Relaxed point defects in Cu2MgSiS4 (Pmn21)

Each is one defect in a periodic cell, named by the atoms that it adds and removes. Nearby atoms may have rearranged, and its site needn't be the most stable one. Unless it was free, the lattice is the bulk crystal's, which may come from another functional.

One S vacancy (Cu16Mg8S31Si8, charge +2), relaxed in r2SCAN+rVV10:
63
Lattice="7.5178 6.3788 -6.153 7.5178 -6.3788 -6.153 -7.5178 6.3788 -6.153" pbc="T T T"
S 7.518 4.486 -16.391
S 5.412 7.337 -16.181
Cu 5.605 5.179 -15.4
S 3.836 1.883 -13.256
S 11.197 1.879 -13.256
S 3.785 8.406 -13.313
S 5.81 5.295 -13.15
S 1.742 5.391 -13.079
S 7.516 2.291 -13.042
Mg 3.758 4.154 -12.401
Cu 5.798 0.917 -12.315
Cu 9.232 0.91 -12.319
Cu 1.907 1.12 -12.306
Cu 13.126 1.119 -12.305
Si 7.52 4.313 -12.326
Cu 1.914 7.569 -12.312
Cu 5.187 7.156 -12.158
S 7.518 -1.838 -10.178
Mg 0.001 2.067 -10.228
S 7.519 4.442 -10.21
S 0 4.452 -10.217
S 2.034 7.444 -10.05
S 2.107 0.959 -10.029
S 5.498 1.05 -10.022
S 9.535 1.05 -10.024
S -2.037 7.446 -10.049
S 5.49 7.415 -9.99
S 3.766 4.106 -9.95
S 3.807 -2.297 -9.845
S 11.228 -2.295 -9.847
Si 3.763 2.082 -9.301
Si 11.273 2.08 -9.303
Cu -1.927 5.285 -9.336
Cu 1.928 5.285 -9.336
Mg -0.001 8.622 -9.345
Cu 1.914 -1.198 -9.246
Cu 5.637 -1.085 -9.171
Cu 9.399 -1.083 -9.17
Mg 7.517 2.22 -9.246
Cu 5.621 5.238 -9.228
Si -3.748 8.422 -9.237
Si 3.746 8.419 -9.238
S 3.733 2.027 -7.159
S -1.758 5.199 -7.079
S 1.758 5.191 -7.081
S 1.712 -1.085 -6.997
S -5.801 5.356 -6.972
S 5.804 5.357 -6.973
S 5.773 -0.987 -6.927
S 7.517 -4.046 -6.798
S 7.518 2.291 -6.811
Mg 3.761 -2.229 -6.246
Si 7.517 -1.957 -6.2
Cu 5.603 1.19 -6.157
Si 7.519 4.338 -6.213
Mg -3.827 4.209 -6.112
Mg 3.829 4.21 -6.113
Cu 2.33 0.778 -6.004
Si 0.003 5.338 -5.961
S 3.752 -2.274 -3.795
S 2.026 1.038 -3.836
Mg -0.001 2.226 -3.154
Cu 1.899 -1.139 -3.074

One S vacancy (Cu16Mg8S31Si8, charge -2), relaxed in r2SCAN+rVV10:
63
Lattice="7.5178 6.3788 -6.153 7.5178 -6.3788 -6.153 -7.5178 6.3788 -6.153" pbc="T T T"
S 7.52 4.348 -16.371
S 5.632 7.542 -16.174
Si 3.845 8.46 -15.451
Cu 5.678 5.348 -15.417
S 3.747 1.933 -13.299
S 11.292 1.932 -13.297
S 3.757 8.278 -13.312
S 1.681 5.221 -13.072
S 5.796 5.335 -13.113
S 7.519 2.281 -12.989
Si 7.521 4.325 -12.364
Cu 1.819 1.093 -12.309
Cu 5.641 1.149 -12.277
Cu 9.397 1.148 -12.277
Cu 13.222 1.093 -12.308
Mg 3.731 4.183 -12.331
Cu 1.864 7.387 -12.339
Cu 5.707 7.543 -12.348
Si 0.006 3.996 -12.184
S 7.521 -1.926 -10.198
S 7.521 4.437 -10.215
S -2.048 7.373 -10.051
S 2.047 7.37 -10.051
S 5.436 7.384 -10.085
S 5.43 1.05 -10.013
S 9.611 1.055 -10.013
S 1.893 1.164 -10.022
S 3.728 -2.272 -9.9
S 11.31 -2.27 -9.903
S 3.61 4.128 -9.87
Mg 0.002 3.082 -9.595
Cu 1.844 -1.028 -9.263
Si 3.682 2.08 -9.298
Mg 7.519 2.168 -9.305
Cu 5.555 5.202 -9.256
Mg -0.001 8.429 -9.301
Si 3.745 8.431 -9.283
Cu 5.612 -1.139 -9.176
Cu 9.427 -1.133 -9.179
Cu -1.22 5.434 -9.119
Cu 1.178 5.459 -9.112
S 3.766 1.899 -7.158
S 7.52 -4.29 -7.133
S 1.729 -1.044 -6.96
S -5.788 5.274 -6.962
S 5.793 5.275 -6.962
S 5.845 -1.159 -6.917
S 7.519 2.222 -6.852
S 0.002 2.345 -6.942
S -1.758 5.357 -6.862
S 1.756 5.357 -6.867
Mg 3.794 -2.196 -6.178
Cu 5.657 1.006 -6.185
Cu 1.815 1.165 -6.197
Mg -3.756 4.126 -6.199
Mg 3.758 4.128 -6.204
Si 0 4.338 -6.182
Si 7.52 4.259 -6.205
S 2.083 1.005 -3.933
S 3.92 -2.247 -3.715
Mg 0.001 2.14 -3.357
Cu 1.97 -1.176 -3.103
Si 3.774 2.054 -3.132

One S vacancy (Cu16Mg8S31Si8, charge -1, atomic moments summing to 0.6 μB), loosely relaxed in r2SCAN+rVV10:
63
Lattice="7.5178 6.3788 -6.153 7.5178 -6.3788 -6.153 -7.5178 6.3788 -6.153" pbc="T T T"
S 7.52 4.408 -16.388
S 5.599 7.488 -16.159
Cu 5.654 5.302 -15.391
Si 3.842 8.462 -15.439
S 3.763 1.933 -13.297
S 11.277 1.931 -13.295
S 3.77 8.327 -13.301
S 1.708 5.322 -13.101
S 5.794 5.331 -13.101
S 7.52 2.276 -12.988
Mg 3.727 4.191 -12.359
Si 7.52 4.316 -12.351
Cu 1.844 1.118 -12.303
Cu 5.65 1.098 -12.303
Cu 9.389 1.098 -12.303
Cu 13.199 1.117 -12.302
Cu 1.875 7.475 -12.326
Cu 5.668 7.509 -12.308
Si 0.003 4.297 -12.119
S 7.519 -1.919 -10.217
S 7.521 4.432 -10.204
S 1.922 1.112 -10.006
S 5.419 1.059 -10.033
S 9.619 1.06 -10.032
S -2.001 7.344 -10.039
S 2.002 7.343 -10.039
S 5.467 7.407 -10.037
S 3.716 -2.305 -9.916
S 11.322 -2.304 -9.918
S 3.571 4.137 -9.892
Mg 0 2.72 -9.381
Cu -1.295 5.13 -9.359
Cu 1.278 5.137 -9.361
Si 3.68 2.084 -9.285
Mg 7.519 2.162 -9.31
Cu 5.537 5.211 -9.267
Si 3.725 8.396 -9.28
Mg 0.001 8.539 -9.301
Cu 1.867 -1.073 -9.238
Cu 5.592 -1.132 -9.218
Cu 9.446 -1.131 -9.218
S 3.751 1.948 -7.147
S -5.789 5.328 -6.973
S -1.709 5.333 -6.989
S 1.707 5.333 -6.993
S 5.793 5.327 -6.973
S 7.52 -4.108 -6.872
S 5.815 -1.057 -6.948
S 1.727 -1.047 -6.947
S 0.001 2.288 -6.868
S 7.519 2.27 -6.856
Mg 3.796 -2.188 -6.209
Cu 1.853 1.132 -6.155
Cu 5.646 1.095 -6.172
Mg -3.743 4.189 -6.219
Mg 3.743 4.19 -6.222
Si 0.001 4.314 -6.198
Si 7.521 4.308 -6.221
S 2.053 1.029 -3.884
S 3.956 -2.241 -3.74
Cu 1.989 -1.166 -3.115
Si 3.795 2.019 -3.129
Mg 0.001 2.206 -3.132

One Si vacancy (Cu16Mg8S32Si7, charge -4), relaxed in r2SCAN+rVV10:
63
Lattice="7.5178 6.3788 -6.153 7.5178 -6.3788 -6.153 -7.5178 6.3788 -6.153" pbc="T T T"
S 7.518 4.358 -16.386
S 5.571 7.495 -16.15
Cu 5.642 5.281 -15.428
S 3.716 1.948 -13.306
S 11.318 1.946 -13.307
S 3.765 8.347 -13.291
S 5.789 5.209 -13.138
S 1.738 5.374 -13
S 7.517 2.174 -12.904
Mg 3.731 4.15 -12.369
Cu 5.565 0.969 -12.334
Cu 9.464 0.969 -12.338
Cu 1.776 1.192 -12.288
Cu 13.259 1.191 -12.288
Si 7.518 4.222 -12.348
Cu 5.608 7.353 -12.34
Cu 1.856 7.565 -12.308
S 7.519 -1.55 -10.167
S 7.519 4.329 -10.201
S 0.001 4.5 -10.199
S 5.365 0.996 -10.039
S 9.672 0.996 -10.04
S 1.946 1.117 -9.997
S 5.488 7.423 -10.035
S -2.048 7.458 -10.04
S 2.047 7.458 -10.043
S 3.766 -2.266 -9.914
S 11.271 -2.265 -9.916
S 3.784 4.11 -9.943
Mg 7.519 1.973 -9.419
Cu 1.877 -1.097 -9.274
Si 3.727 2.085 -9.273
Si 11.309 2.085 -9.273
Si 3.782 8.458 -9.283
Cu -1.959 5.29 -9.167
Cu 1.959 5.294 -9.167
Cu 5.659 5.27 -9.212
Mg 0.001 8.493 -9.195
Cu 5.636 -1.185 -9.078
Cu 9.402 -1.185 -9.078
Mg -0.001 2.388 -9.001
S 3.752 1.969 -7.139
S 7.517 -4.031 -6.981
S 1.73 -1.17 -6.984
S -1.73 5.287 -6.979
S 1.73 5.285 -6.979
S 7.517 2.293 -6.928
S -5.802 5.356 -6.929
S 5.803 5.356 -6.93
S 5.78 -1.004 -6.847
S 0 2.067 -6.689
Mg -3.651 4.271 -6.255
Mg 3.652 4.271 -6.257
Mg 3.788 -2.23 -6.217
Si 7.518 -2.093 -6.17
Cu 1.909 0.976 -6.187
Cu 5.662 1.186 -6.152
Si 7.519 4.314 -6.228
Mg 0.001 2.548 -4.299
S 2.032 1.044 -3.882
S 3.733 -2.269 -3.791
Cu 1.86 -1.108 -3.058
Si 3.735 2.081 -3.129

One Si vacancy (Cu16Mg8S32Si7, charge -3, atomic moments summing to 0.8 μB), relaxed in r2SCAN+rVV10:
63
Lattice="7.5178 6.3788 -6.153 7.5178 -6.3788 -6.153 -7.5178 6.3788 -6.153" pbc="T T T"
S 7.518 4.387 -16.378
S 5.549 7.469 -16.166
Cu 5.623 5.265 -15.419
S 3.716 1.946 -13.301
S 11.321 1.947 -13.301
S 3.77 8.341 -13.288
S 5.784 5.233 -13.127
S 1.734 5.365 -13.007
S 7.518 2.214 -12.917
Cu 5.576 1.021 -12.353
Cu 9.461 1.023 -12.353
Mg 3.735 4.156 -12.353
Cu 1.772 1.178 -12.305
Cu 13.264 1.177 -12.304
Si 7.518 4.257 -12.343
Cu 5.645 7.388 -12.346
Cu 1.863 7.552 -12.298
S 7.519 -1.571 -10.22
S -0.001 4.442 -10.208
S 7.518 4.359 -10.197
S 5.389 1.011 -10.038
S 9.649 1.009 -10.037
S 1.969 1.09 -10.014
S 2.037 7.45 -10.03
S 5.482 7.409 -10.037
S -2.038 7.45 -10.032
S 3.779 -2.276 -9.915
S 11.256 -2.274 -9.913
S 3.764 4.111 -9.915
Mg 7.519 2.026 -9.382
Cu 1.895 -1.114 -9.266
Si 3.728 2.073 -9.27
Si 11.307 2.074 -9.27
Si 3.783 8.446 -9.286
Cu -1.902 5.257 -9.167
Cu 1.899 5.257 -9.164
Cu 5.652 5.262 -9.204
Mg -0.001 8.532 -9.211
Cu 5.657 -1.186 -9.101
Cu 9.377 -1.188 -9.097
Mg 0 2.288 -9.033
S 3.749 1.962 -7.136
S 7.518 -4.048 -7.004
S 1.734 -1.145 -6.974
S -1.704 5.347 -6.99
S 1.704 5.348 -6.986
S 5.786 -1.013 -6.858
S 7.518 2.285 -6.901
S -5.788 5.339 -6.923
S 5.787 5.339 -6.922
S 0 2.162 -6.695
Mg 3.784 -2.222 -6.202
Si 7.519 -2.111 -6.194
Cu 1.874 1.011 -6.194
Mg -3.62 4.25 -6.247
Mg 3.621 4.249 -6.243
Si 7.518 4.311 -6.219
Cu 5.655 1.172 -6.146
Mg 0 2.51 -4.255
S 2.037 1.031 -3.884
S 3.753 -2.268 -3.764
Cu 1.866 -1.116 -3.05
Si 3.735 2.068 -3.132

One interstitial S atom (Cu16Mg8S33Si8, charge -2), loosely relaxed in r2SCAN+rVV10:
65
Lattice="7.5178 6.3788 -6.153 7.5178 -6.3788 -6.153 -7.5178 6.3788 -6.153" pbc="T T T"
S 7.565 4.448 -16.321
S 5.617 7.51 -16.164
Si 3.852 8.493 -15.456
Cu 5.677 5.327 -15.338
S 3.75 1.904 -13.44
S 11.205 1.9 -13.296
S 3.817 8.398 -13.32
S 1.72 5.458 -13.175
Cu 1.229 1.15 -13.084
S 5.693 5.238 -13.045
S 7.457 2.263 -12.949
Cu 5.682 7.445 -12.386
Cu 9.322 1.139 -12.303
Cu 5.555 1.167 -12.264
Cu 13.177 1.173 -12.273
Si 0.142 4.19 -12.303
Si 7.454 4.291 -12.292
Cu 1.938 7.56 -12.316
Si 0.022 10.724 -12.308
Mg 3.489 4.021 -12.214
S 1.473 2.676 -11.496
S 7.548 -1.909 -10.266
S 7.526 4.422 -10.158
S 9.645 1.079 -10.053
S -0.179 4.736 -10.143
S 5.456 7.267 -10.115
S 5.563 1.058 -9.982
S 2.081 7.402 -10.048
S -1.945 7.511 -10.03
S 3.9 -2.363 -9.883
S 11.316 -2.185 -9.949
S 3.807 4.051 -9.735
S 2.224 0.74 -9.559
Mg 0.271 2.38 -9.434
Cu 9.431 -1.075 -9.261
Si 3.824 8.358 -9.276
Mg 7.601 2.178 -9.249
Cu 1.857 5.195 -9.249
Mg 0.091 8.58 -9.245
Cu 2.011 -1.449 -9.062
Cu 5.703 -1.084 -9.132
Si 3.823 1.975 -9.111
Cu 5.661 5.195 -9.123
Cu -2.049 5.389 -9.146
S 6.953 -3.885 -7.46
S 3.868 2.007 -6.976
S 1.692 5.376 -6.981
S 5.861 -0.974 -6.884
S 0.011 2.314 -6.889
S -5.793 5.37 -6.947
S -1.765 5.379 -6.909
S 5.825 5.377 -6.876
S 1.691 -1.12 -6.85
S 7.581 2.329 -6.814
Mg 3.86 -2.193 -6.277
Cu 1.886 1.117 -6.22
Mg -3.774 4.23 -6.162
Mg 3.751 4.272 -6.23
Si -0.017 4.354 -6.226
Cu 5.765 1.131 -6.111
S 2.165 1.038 -3.971
S 3.752 -2.245 -3.805
Mg 0.025 2.117 -3.559
Si 3.855 2.146 -3.198
Cu 1.905 -1.09 -3.066

One interstitial S atom (Cu16Mg8S33Si8, charge -1, atomic moments summing to 0.8 μB), loosely relaxed in r2SCAN+rVV10:
65
Lattice="7.5178 6.3788 -6.153 7.5178 -6.3788 -6.153 -7.5178 6.3788 -6.153" pbc="T T T"
S 7.558 4.451 -16.318
S 5.599 7.499 -16.182
Cu 5.671 5.323 -15.342
S 3.789 1.916 -13.408
S 11.22 1.921 -13.307
S 3.814 8.375 -13.324
S 1.712 5.478 -13.179
Cu 1.496 1.253 -13.122
S 5.704 5.254 -13.053
S 7.463 2.268 -12.945
Cu 5.681 7.453 -12.373
Cu 9.338 1.138 -12.312
Cu 13.154 1.189 -12.3
Si 0.13 4.236 -12.313
Si 7.457 4.297 -12.29
Cu 1.921 7.583 -12.317
Si 0.009 10.727 -12.301
Cu 5.592 1.144 -12.232
Mg 3.539 4.091 -12.234
S 1.478 2.733 -11.505
S 7.551 -1.884 -10.264
S 7.515 4.421 -10.156
S 9.635 1.078 -10.062
S -0.174 4.693 -10.144
S 5.426 7.276 -10.11
S 5.551 1.033 -9.959
S 2.049 7.395 -10.049
S -1.967 7.492 -10.033
S 3.866 -2.362 -9.899
S 11.312 -2.201 -9.938
S 3.809 4.039 -9.747
S 2.2 0.759 -9.579
Mg 0.22 2.326 -9.408
Cu 9.439 -1.071 -9.261
Si 11.356 2.103 -9.304
Mg 7.592 2.174 -9.252
Cu 1.863 5.177 -9.263
Si 3.785 8.363 -9.288
Mg 0.065 8.584 -9.243
Cu 1.997 -1.424 -9.058
Cu 5.683 -1.132 -9.144
Si 3.817 1.969 -9.104
Cu 5.649 5.207 -9.131
Cu -2.038 5.38 -9.146
S 7.099 -3.98 -7.414
S 3.863 1.996 -6.969
S 1.702 5.374 -6.988
S 5.848 -1.028 -6.898
S 0.01 2.314 -6.864
S -5.788 5.363 -6.935
S -1.76 5.378 -6.91
S 5.827 5.388 -6.886
S 1.687 -1.099 -6.844
S 7.562 2.334 -6.815
Mg 3.82 -2.192 -6.248
Cu 1.887 1.124 -6.19
Mg -3.762 4.203 -6.18
Mg 3.758 4.271 -6.223
Si -0.009 4.363 -6.226
Cu 5.761 1.096 -6.125
S 2.129 1.039 -3.927
S 3.748 -2.247 -3.786
Mg -0.025 2.148 -3.625
Si 3.837 2.134 -3.197
Cu 1.893 -1.103 -3.057

One interstitial Mg atom (Cu16Mg9S32Si8, charge +2), relaxed in r2SCAN+rVV10:
65
Lattice="7.5178 6.3788 -6.153 7.5178 -6.3788 -6.153 -7.5178 6.3788 -6.153" pbc="T T T"
S 7.518 4.391 -16.358
S 5.612 7.427 -16.138
Cu 5.521 5.107 -15.458
S 3.727 1.929 -13.311
S 11.315 1.927 -13.312
S 3.806 8.298 -13.299
S 1.738 5.415 -13.195
S 5.815 5.275 -13.108
S 7.521 2.202 -12.994
Mg 3.666 4.159 -12.392
Cu 1.829 1.133 -12.286
Cu 5.615 1.105 -12.335
Cu 9.426 1.105 -12.335
Cu 13.212 1.134 -12.288
Si 7.52 4.187 -12.291
Cu 1.891 7.544 -12.318
Cu 5.707 7.487 -12.309
S 7.52 -1.973 -10.274
S 0 4.819 -10.339
S 7.521 4.364 -10.186
S 5.423 1.033 -10.075
S 9.622 1.033 -10.076
S -2.086 7.436 -10.056
S 2.092 7.434 -10.058
S 3.85 -2.315 -9.964
S 11.189 -2.313 -9.964
S 1.917 1.041 -9.983
S 5.532 7.376 -10.044
S 3.747 4.066 -9.944
Mg 0.015 2.651 -9.542
Cu 1.994 -1.301 -9.287
Cu 5.664 -1.098 -9.291
Cu 9.375 -1.096 -9.289
Si 3.73 2.042 -9.266
Si 11.316 2.043 -9.267
Mg 7.523 2.094 -9.286
Si 3.817 8.413 -9.297
Mg 0.004 8.481 -9.303
Cu 5.616 5.221 -9.228
Cu -1.956 5.277 -9.248
Cu 1.959 5.275 -9.249
Mg 0.006 0.098 -8.346
S 3.72 1.92 -7.145
S 1.712 -1.107 -6.951
S 5.785 -0.964 -7.043
S 0.004 2.293 -6.991
S -1.723 5.336 -6.999
S 1.728 5.337 -7
S -5.796 5.36 -6.952
S 5.802 5.36 -6.953
S 7.522 -4.01 -6.79
S 7.521 2.287 -6.83
Si 7.52 -1.928 -6.289
Mg -3.757 4.176 -6.258
Mg 3.763 4.177 -6.258
Mg 3.862 -2.224 -6.237
Cu 1.816 1.111 -6.157
Cu 5.634 1.165 -6.163
Si 7.521 4.328 -6.236
Si 0.003 4.35 -6.244
S 1.992 0.999 -3.892
S 3.773 -2.311 -3.789
Cu 1.907 -1.155 -3.074
Si 3.708 2.036 -3.143
Mg 0.003 2.195 -3.096

One interstitial Mg atom (Cu16Mg9S32Si8, charge +1, atomic moments summing to 0.4 μB), relaxed in r2SCAN+rVV10:
65
Lattice="7.5178 6.3788 -6.153 7.5178 -6.3788 -6.153 -7.5178 6.3788 -6.153" pbc="T T T"
S 7.521 4.38 -16.353
S 5.558 7.434 -16.136
Cu 5.507 5.127 -15.471
S 3.729 1.929 -13.314
S 11.313 1.927 -13.314
S 3.781 8.3 -13.335
S 1.739 5.401 -13.171
S 5.807 5.271 -13.112
S 7.52 2.21 -13.011
Mg 3.675 4.151 -12.374
Cu 1.838 1.134 -12.271
Cu 5.626 1.107 -12.335
Cu 9.415 1.108 -12.336
Cu 13.204 1.134 -12.272
Si 7.521 4.194 -12.299
Cu 1.892 7.543 -12.318
Cu 5.691 7.504 -12.332
S 0.003 4.741 -10.315
S 7.521 -1.953 -10.224
S 7.521 4.395 -10.196
S 5.513 1.036 -10.072
S 9.529 1.037 -10.074
S -2.082 7.426 -10.056
S 2.089 7.426 -10.058
S 5.531 7.394 -10.061
S 3.853 -2.315 -9.974
S 11.189 -2.313 -9.974
S 1.967 1.052 -9.983
S 3.773 4.09 -9.935
Mg 0.006 2.552 -9.506
Cu 2.015 -1.266 -9.306
Cu 5.653 -1.096 -9.268
Cu 9.388 -1.095 -9.268
Si 3.784 2.038 -9.321
Si 11.258 2.039 -9.321
Mg 7.521 2.143 -9.265
Si 3.812 8.416 -9.3
Mg 0.004 8.476 -9.314
Cu 5.624 5.247 -9.217
Cu -1.954 5.261 -9.236
Cu 1.96 5.261 -9.235
Mg 0.004 0.074 -8.361
S 3.744 1.923 -7.182
S 1.718 -1.107 -6.956
S 5.784 -0.978 -7.017
S 0.003 2.288 -7.013
S -1.722 5.339 -6.989
S 1.728 5.339 -6.989
S -5.795 5.359 -6.946
S 5.802 5.359 -6.946
S 7.521 -4.027 -6.803
S 7.521 2.29 -6.821
Si 7.521 -1.953 -6.272
Mg -3.749 4.166 -6.276
Mg 3.755 4.167 -6.276
Mg 3.85 -2.23 -6.22
Cu 1.834 1.129 -6.18
Cu 5.631 1.163 -6.163
Si 0.003 4.338 -6.204
Si 7.522 4.328 -6.223
S 1.995 1.016 -3.909
S 3.75 -2.288 -3.782
Cu 1.899 -1.13 -3.063
Si 3.713 2.039 -3.146
Mg 0.004 2.207 -3.109

One interstitial Si atom (Cu16Mg8S32Si9, charge +2), relaxed in r2SCAN+rVV10:
65
Lattice="7.5178 6.3788 -6.153 7.5178 -6.3788 -6.153 -7.5178 6.3788 -6.153" pbc="T T T"
S 7.522 4.326 -16.388
S 5.469 7.441 -16.233
Cu 5.591 5.214 -15.474
Si 7.532 6.313 -14.464
S 3.754 1.937 -13.335
S 11.284 1.934 -13.336
S 3.793 8.294 -13.318
S 1.722 5.397 -13.163
S 5.823 5.274 -13.079
S 7.519 2.202 -12.992
Mg 3.619 4.13 -12.363
Cu 1.85 1.142 -12.347
Cu 5.617 1.111 -12.317
Cu 9.421 1.111 -12.317
Cu 13.186 1.145 -12.344
Si 7.521 4.159 -12.252
Cu 1.891 7.536 -12.326
Cu 5.733 7.5 -12.348
S 0.002 4.605 -10.281
S 7.523 -1.914 -10.222
S 7.521 4.398 -10.169
S 5.485 1.035 -10.061
S 9.555 1.035 -10.061
S 2.055 1.061 -10.081
S -2.07 7.406 -10.066
S 2.076 7.406 -10.069
S 5.511 7.419 -10.07
S 3.798 -2.286 -9.958
S 11.25 -2.284 -9.955
S 3.774 4.096 -9.933
Mg 0.003 2.405 -9.414
Cu 1.94 -1.168 -9.332
Cu 5.632 -1.108 -9.259
Cu 9.414 -1.109 -9.26
Si 3.791 2.06 -9.291
Mg 7.521 2.128 -9.264
Si 11.251 2.059 -9.291
Mg 0.003 8.43 -9.298
Si 3.78 8.429 -9.316
Cu -1.93 5.255 -9.24
Cu 1.933 5.257 -9.239
Cu 5.618 5.276 -9.239
S 3.728 1.916 -7.165
S 5.802 -0.982 -7.01
S -5.792 5.356 -6.968
S -1.731 5.36 -6.984
S 1.736 5.359 -6.984
S 5.798 5.356 -6.968
S 1.703 -1.109 -6.928
S 0 2.38 -6.909
S 7.519 -4.043 -6.836
S 7.519 2.28 -6.828
Si 7.521 -1.985 -6.251
Mg -3.748 4.172 -6.265
Mg 3.755 4.173 -6.262
Si 7.521 4.325 -6.275
Mg 3.911 -2.255 -6.208
Cu 1.784 1.121 -6.2
Cu 5.629 1.157 -6.17
Si 0.003 4.406 -6.19
S 2.011 1.043 -3.92
S 3.748 -2.283 -3.779
Si 3.743 2.05 -3.162
Cu 1.905 -1.098 -3.086
Mg 0.002 2.224 -3.136

One interstitial Si atom (Cu16Mg8S32Si9, charge +1, atomic moments summing to 0.5 μB), loosely relaxed in r2SCAN+rVV10:
65
Lattice="7.5178 6.3788 -6.153 7.5178 -6.3788 -6.153 -7.5178 6.3788 -6.153" pbc="T T T"
S 7.522 4.4 -16.482
S 5.437 7.429 -16.249
Cu 5.543 5.214 -15.455
Si 7.525 6.182 -14.537
S 3.756 1.932 -13.333
S 11.286 1.931 -13.333
S 3.773 8.301 -13.318
S 1.72 5.36 -13.13
S 7.521 2.263 -13.032
S 5.737 5.306 -13.002
Cu 1.861 1.099 -12.359
Cu 13.181 1.097 -12.358
Cu 5.645 1.151 -12.324
Cu 9.397 1.151 -12.325
Mg 3.634 4.115 -12.33
Si 7.52 4.241 -12.309
Cu 1.876 7.515 -12.324
Cu 5.702 7.537 -12.335
S 7.522 -1.883 -10.187
S 7.521 4.416 -10.205
S 0.003 4.497 -10.246
S 5.487 1.038 -10.067
S 9.552 1.039 -10.067
S 2.085 1.051 -10.097
S -2.045 7.419 -10.062
S 2.05 7.419 -10.063
S 5.504 7.432 -10.06
S 3.808 -2.294 -9.965
S 11.236 -2.293 -9.963
S 3.744 4.099 -9.908
Cu 1.985 -1.164 -9.306
Si 3.79 2.059 -9.293
Si 11.25 2.06 -9.293
Mg 7.52 2.15 -9.333
Mg 0.001 2.291 -9.303
Cu 5.611 5.275 -9.29
Si 3.771 8.427 -9.31
Mg 0.003 8.55 -9.335
Cu 5.619 -1.098 -9.229
Cu 9.426 -1.097 -9.229
Cu -1.887 5.272 -9.224
Cu 1.893 5.273 -9.223
S 3.75 1.921 -7.164
S 5.803 -1.019 -6.976
S -5.788 5.329 -7.023
S 5.793 5.328 -7.023
S -1.725 5.384 -6.962
S 1.73 5.383 -6.962
S 7.52 2.234 -6.907
S 7.52 -4.08 -6.844
S 1.787 -1.073 -6.847
S 0.001 2.401 -6.834
Mg -3.748 4.18 -6.273
Mg 3.754 4.18 -6.272
Si 7.521 4.281 -6.346
Mg 3.89 -2.266 -6.176
Si 7.521 -2.035 -6.224
Cu 5.647 1.134 -6.17
Cu 1.817 1.16 -6.186
Si 0.002 4.418 -6.159
S 2.02 1.055 -3.909
S 3.778 -2.279 -3.754
Si 3.752 2.049 -3.158
Cu 1.913 -1.101 -3.137
Mg 0.003 2.237 -3.145

S in place of one Mg atom (Cu16Mg7S33Si8, charge -2), loosely relaxed in r2SCAN+rVV10:
64
Lattice="7.5178 6.3788 -6.153 7.5178 -6.3788 -6.153 -7.5178 6.3788 -6.153" pbc="T T T"
S 7.472 4.426 -16.397
S 5.555 7.506 -16.185
Cu 5.593 5.364 -15.432
S 11.25 1.923 -13.292
S 3.712 1.967 -13.324
S 3.744 8.336 -13.34
S 5.787 5.322 -13.145
S 1.733 5.352 -13.105
S 7.455 2.256 -12.974
Cu 1.687 1.177 -12.529
Si 7.51 4.306 -12.385
Cu 9.349 1.105 -12.318
Cu 13.194 1.173 -12.291
Mg 3.744 4.183 -12.335
Cu 5.516 7.424 -12.29
Cu 1.894 7.497 -12.311
Cu 5.547 1.152 -12.214
S 2.182 0.757 -10.391
S -0.043 4.359 -10.296
S 7.509 4.448 -10.252
S 7.502 -1.684 -10.115
S 3.841 -2.352 -9.954
S 9.549 1.087 -10.048
S 5.382 1.163 -9.958
S 5.421 7.31 -9.996
S -2.006 7.41 -9.986
S 2 7.436 -10.04
S 11.281 -2.271 -9.936
S 3.66 4.092 -9.899
Cu 1.928 -1.305 -9.326
Si 11.34 2.042 -9.342
Mg 7.477 2.195 -9.314
Cu 1.776 5.275 -9.292
Si 3.748 8.388 -9.27
Mg -0.003 8.588 -9.268
Cu 9.486 -1.055 -9.201
Cu 5.545 -0.977 -9.199
Si 3.476 2.066 -9.168
Cu 5.575 5.147 -9.22
Cu -1.854 5.224 -9.248
S 1.268 1.837 -8.787
S 7.43 -4.016 -7.092
S 1.737 -1.121 -7.023
S 5.766 -0.995 -6.953
S 3.907 1.965 -7.037
S -5.816 5.319 -7.014
S 1.658 5.327 -6.985
S 5.792 5.351 -6.961
S 7.561 2.284 -6.86
S -1.751 5.388 -6.949
Cu 1.862 1.117 -6.392
S -0.109 2.326 -6.298
Mg -3.759 4.178 -6.257
Mg 3.787 -2.213 -6.204
Si 7.492 -2.043 -6.211
Mg 3.718 4.22 -6.23
Si 7.503 4.313 -6.225
Cu 5.755 1.134 -6.082
Si -0.057 4.403 -6.075
S 2.086 1.026 -3.94
S 3.758 -2.27 -3.769
Mg -0.019 2.294 -3.513
Si 3.764 2.061 -3.153
Cu 1.893 -1.112 -3.128
